Relaxed surfaces of Ni2Pd5O12 (P2/m)

Miller indices refer to the conventional cell with roughly a = 5.3 Å, b = 9.1 Å, c = 4.9 Å, beta = 112.3°. A slab's termination, or an adsorbate's site, needn't be the most stable one. Unless it was free, the lattice is the bulk crystal's, which may come from another functional.

A (001) slab with H2O added as an adsorbate (2 H, 8 Ni, 49 O and 20 Pd atoms), relaxed in r2SCAN+U with the first 25 atoms held:
79
Lattice="10.4578 0 0 5.1498 9.1019 0 0 0 23.722" pbc="T T F"
Ni 5.188 9.043 6.149
O 6.06 7.549 7.086
O 0.987 1.244 7.197
O 8.796 2.858 7.243
O 14.044 8.859 7.198
O 6.197 1.286 7.283
O 3.578 2.832 7.33
O 6.136 4.301 7.276
O 11.44 4.343 7.287
O 3.545 5.833 7.294
O 8.85 5.88 7.278
O 11.387 7.385 7.331
O 8.788 8.89 7.294
Pd 7.073 2.829 8.233
Pd 9.669 4.341 8.238
Ni 7.069 5.819 8.157
Pd 4.477 1.309 8.303
Ni 9.684 1.334 8.317
Pd 1.821 2.826 8.301
Pd 4.462 4.343 8.317
Pd 12.269 5.853 8.305
Pd 4.408 7.359 8.257
Pd 9.638 7.36 8.319
Pd 7.038 8.892 8.258
Pd 12.256 8.913 8.3
O 2.72 1.291 9.287
O 7.956 1.379 9.299
O 5.335 2.826 9.285
O 10.495 2.858 9.302
O 8.001 4.217 9.318
O 2.654 4.318 9.298
O 5.352 5.935 9.258
O 10.528 5.854 9.288
O 7.813 7.37 9.259
O 13.151 7.375 9.287
O 5.362 8.744 9.336
O 10.548 8.921 9.297
Ni 8.803 2.843 10.629
Ni 6.21 7.29 10.604
O 4.484 1.223 11.923
O 9.648 1.389 11.873
O 1.868 2.767 11.925
O 12.339 5.795 11.921
O 7.007 5.919 11.941
O 4.52 7.259 11.911
O 7.07 8.746 11.914
O 12.279 8.841 11.912
O 7.207 2.784 11.992
O 9.642 4.196 11.995
O 4.5 4.299 11.958
O 9.657 7.299 11.951
Ni 5.315 8.82 12.849
Pd 2.761 1.225 12.908
Pd 5.381 2.778 12.92
Pd 2.738 4.279 12.922
Pd 10.545 5.784 12.918
Pd 13.182 7.304 12.896
Pd 10.536 8.827 12.914
Pd 7.98 1.237 12.959
Pd 10.603 2.76 12.967
Pd 5.336 5.795 13.014
Pd 7.944 7.312 13.01
Ni 7.943 4.315 13.107
O 6.227 1.236 13.928
O 3.624 2.743 13.893
O 11.468 4.29 13.933
O 3.555 5.8 13.945
O 11.439 7.301 13.885
O 8.818 8.86 13.941
O 0.985 1.255 13.964
O 6.154 4.258 13.984
O 8.877 5.844 13.981
O 6.203 7.315 14.012
O 14.01 8.863 13.955
O 8.99 2.516 14.163
Ni 9.879 0.969 15.141
H 5.816 8.007 15.399
O 5.379 8.564 16.134
H 4.72 7.977 16.523

A (001) slab with H2O added as an adsorbate (2 H, 8 Ni, 49 O and 20 Pd atoms), relaxed in r2SCAN+U with the first 25 atoms held:
79
Lattice="10.4578 0 0 5.1498 9.1019 0 0 0 23.722" pbc="T T F"
Ni 5.188 9.043 6.149
O 6.06 7.549 7.086
O 0.987 1.244 7.197
O 8.796 2.858 7.243
O 14.044 8.859 7.198
O 6.197 1.286 7.283
O 3.578 2.832 7.33
O 6.136 4.301 7.276
O 11.44 4.343 7.287
O 3.545 5.833 7.294
O 8.85 5.88 7.278
O 11.387 7.385 7.331
O 8.788 8.89 7.294
Pd 7.073 2.829 8.233
Pd 9.669 4.341 8.238
Ni 7.069 5.819 8.157
Pd 4.477 1.309 8.303
Ni 9.684 1.334 8.317
Pd 1.821 2.826 8.301
Pd 4.462 4.343 8.317
Pd 12.269 5.853 8.305
Pd 4.408 7.359 8.257
Pd 9.638 7.36 8.319
Pd 7.038 8.892 8.258
Pd 12.256 8.913 8.3
O 2.72 1.291 9.287
O 7.956 1.38 9.299
O 5.335 2.826 9.284
O 10.495 2.858 9.302
O 8.002 4.216 9.319
O 2.654 4.318 9.298
O 5.352 5.935 9.257
O 10.528 5.854 9.288
O 7.813 7.37 9.258
O 13.151 7.375 9.287
O 5.362 8.744 9.336
O 10.548 8.922 9.297
Ni 8.806 2.836 10.627
Ni 6.213 7.282 10.602
O 4.493 1.207 11.919
O 9.656 1.375 11.87
O 1.875 2.752 11.921
O 12.345 5.779 11.917
O 7.014 5.904 11.935
O 4.527 7.244 11.908
O 9.664 7.284 11.947
O 7.077 8.731 11.91
O 12.287 8.826 11.91
O 7.214 2.769 11.99
O 9.649 4.181 11.994
O 4.507 4.283 11.953
Ni 5.323 8.805 12.846
Pd 2.769 1.209 12.904
Pd 5.388 2.762 12.916
Pd 2.746 4.264 12.918
Pd 10.552 5.769 12.914
Pd 13.189 7.288 12.893
Pd 10.544 8.812 12.91
Pd 7.988 1.221 12.956
Pd 10.611 2.745 12.964
Pd 5.343 5.78 13.008
Pd 7.951 7.297 13.006
Ni 7.95 4.301 13.104
O 6.235 1.22 13.924
O 3.631 2.728 13.889
O 11.475 4.275 13.929
O 3.564 5.784 13.94
O 11.446 7.287 13.882
O 8.825 8.844 13.937
O 14.02 8.847 13.95
O 0.994 1.241 13.96
O 6.16 4.243 13.979
O 8.883 5.829 13.977
O 6.208 7.299 14.006
O 8.999 2.497 14.161
Ni 9.889 0.95 15.136
H 5.833 7.986 15.413
O 5.414 8.563 16.14
H 4.795 7.976 16.588

A (001) slab (8 Ni, 48 O and 20 Pd atoms), relaxed in r2SCAN+U with the first 25 atoms held:
76
Lattice="10.4578 0 0 5.1498 9.1019 0 0 0 23.722" pbc="T T F"
Ni 5.188 9.043 6.149
O 6.06 7.549 7.086
O 0.987 1.244 7.197
O 8.796 2.858 7.243
O 14.044 8.859 7.198
O 6.197 1.286 7.283
O 3.578 2.832 7.33
O 6.136 4.301 7.276
O 11.44 4.343 7.287
O 3.545 5.833 7.294
O 8.85 5.88 7.278
O 11.387 7.385 7.331
O 8.788 8.89 7.294
Pd 7.073 2.829 8.233
Pd 9.669 4.341 8.238
Ni 7.069 5.819 8.157
Pd 4.477 1.309 8.303
Ni 9.684 1.334 8.317
Pd 1.821 2.826 8.301
Pd 4.462 4.343 8.317
Pd 12.269 5.853 8.305
Pd 4.408 7.359 8.257
Pd 9.638 7.36 8.319
Pd 7.038 8.892 8.258
Pd 12.256 8.913 8.3
O 2.72 1.291 9.287
O 7.956 1.379 9.298
O 5.335 2.826 9.284
O 10.496 2.857 9.301
O 8.003 4.214 9.319
O 2.654 4.318 9.298
O 5.352 5.936 9.257
O 10.528 5.854 9.288
O 7.812 7.371 9.259
O 13.151 7.375 9.286
O 5.361 8.746 9.335
O 10.548 8.922 9.297
Ni 8.812 2.826 10.622
Ni 6.204 7.3 10.602
O 4.47 1.205 11.925
O 9.657 1.378 11.889
O 1.867 2.75 11.936
O 4.492 4.272 11.936
O 12.364 5.807 11.925
O 7.013 5.911 11.905
O 4.523 7.267 11.924
O 9.681 7.299 11.937
O 7.06 8.747 11.924
O 12.3 8.834 11.936
O 7.206 2.755 11.966
O 9.665 4.19 11.966
Pd 2.762 1.213 12.921
Pd 5.381 2.765 12.905
Pd 2.749 4.272 12.918
Pd 10.556 5.783 12.905
Pd 13.197 7.298 12.922
Ni 5.334 8.792 12.908
Pd 10.541 8.816 12.918
Pd 7.98 1.233 12.965
Pd 10.609 2.767 12.965
Pd 5.349 5.784 12.988
Pd 7.944 7.297 12.988
Ni 7.949 4.307 13.071
O 6.228 1.234 13.928
O 3.632 2.739 13.891
O 6.168 4.245 13.948
O 11.473 4.292 13.928
O 3.577 5.78 13.937
O 8.881 5.827 13.948
O 11.44 7.292 13.891
O 8.82 8.838 13.937
O 0.974 1.266 14.024
O 6.222 7.269 13.981
O 14.031 8.881 14.025
O 8.959 2.576 14.138
Ni 9.831 1.082 15.073
